Relaxed surfaces of FeGeCa8 (P4/nmm)

Miller indices refer to the conventional cell with roughly a = 4.0 Å, c = 43.7 Å. A slab's termination, or an adsorbate's site, needn't be the most stable one. Unless it was free, the lattice is the bulk crystal's, which may come from another functional.

A (001) slab (16 Ca, 2 Fe and 2 Ge atoms), relaxed in r2SCAN with the first 13 atoms held:
20
Lattice="4.0446 0 0 0 4.0446 0 0 0 57.0235" pbc="T T F"
Ca 1.011 1.011 12.402
Ca 3.033 3.033 14.975
Ca 1.011 1.011 17.582
Ca 3.033 3.033 20.234
Ca 1.011 1.011 22.901
Ca 3.033 3.033 25.571
Ca 1.011 1.011 28.241
Ca 3.033 3.033 30.909
Ca 1.011 1.011 33.579
Ca 3.033 3.033 36.248
Ca 1.011 1.011 38.917
Ca 3.033 3.033 41.587
Ca 1.011 1.011 44.255
Ca 3.033 3.033 7.591
Ge 1.011 1.011 8.51
Fe 3.033 1.011 9.958
Fe 1.011 3.033 9.958
Ge 3.033 3.033 11.409
Ca 3.033 3.033 46.926
Ca 1.011 1.011 49.551

A (109) slab (64 Ca, 8 Fe and 8 Ge atoms), relaxed in r2SCAN with the first 22 atoms held:
80
Lattice="4.0446 0 0 0 57.551 0 0 0 27.802" pbc="T T F"
Ca 1.011 26.876 11.571
Fe 3.033 28.771 13.118
Ca 3.033 31.944 13.099
Ca 1.011 35.216 13.159
Ca 3.033 38.514 13.242
Ca 1.011 41.848 13.353
Ca 3.033 45.193 13.474
Ca 1.011 48.54 13.596
Ca 3.033 51.887 13.718
Ge 3.033 26.379 13.776
Ca 1.011 55.233 13.84
Ca 3.033 1.029 13.962
Ge 1.011 29.883 14.027
Ca 1.011 4.375 14.084
Ca 3.033 7.722 14.206
Ca 1.011 11.069 14.328
Ca 3.033 14.414 14.449
Ca 1.011 17.748 14.56
Ca 3.033 21.046 14.643
Ca 1.011 24.318 14.703
Fe 1.011 27.491 14.684
Ca 3.033 29.386 16.231
Ge 3.033 31.797 7.669
Ca 1.011 9.428 7.914
Ca 3.033 6.112 7.965
Ca 3.033 12.825 8.01
Ca 1.011 16.188 8.133
Ca 3.033 19.587 8.232
Ca 1.011 22.954 8.338
Ca 1.011 29.585 8.318
Ca 3.033 26.28 8.444
Fe 1.011 32.436 8.64
Ca 3.033 34.471 9.68
Fe 3.033 31.395 10.089
Ca 1.011 37.872 10.078
Ca 3.033 41.152 10.181
Ca 1.011 44.446 10.272
Ca 3.033 47.734 10.434
Ca 1.011 51.07 10.53
Ge 3.033 28.949 10.601
Ca 3.033 54.384 10.68
Ca 1.011 0.169 10.814
Ca 3.033 3.525 10.887
Ca 1.011 6.913 11.031
Ge 1.011 32.558 11.033
Ca 3.033 10.289 11.055
Ca 1.011 13.673 11.199
Ca 3.033 17.029 11.304
Ca 1.011 20.385 11.413
Ca 3.033 23.684 11.51
Fe 1.011 30.076 11.523
Fe 3.033 26.186 16.279
Ca 1.011 32.578 16.292
Ca 3.033 35.876 16.389
Ca 1.011 39.233 16.498
Ca 3.033 42.589 16.603
Ca 1.011 45.972 16.747
Ge 3.033 23.704 16.769
Ca 3.033 49.349 16.771
Ca 1.011 52.737 16.915
Ca 3.033 56.093 16.988
Ca 1.011 1.878 17.122
Ge 1.011 27.313 17.201
Ca 3.033 5.192 17.272
Ca 1.011 8.528 17.368
Ca 3.033 11.816 17.531
Ca 1.011 15.11 17.621
Ca 3.033 18.389 17.724
Fe 1.011 24.867 17.713
Ca 1.011 21.791 18.122
Fe 3.033 23.825 19.163
Ca 1.011 29.982 19.358
Ca 3.033 26.676 19.484
Ca 3.033 33.308 19.464
Ca 1.011 36.674 19.571
Ca 3.033 40.073 19.669
Ca 1.011 43.436 19.792
Ca 1.011 50.15 19.836
Ca 3.033 46.834 19.888
Ge 1.011 24.465 20.133
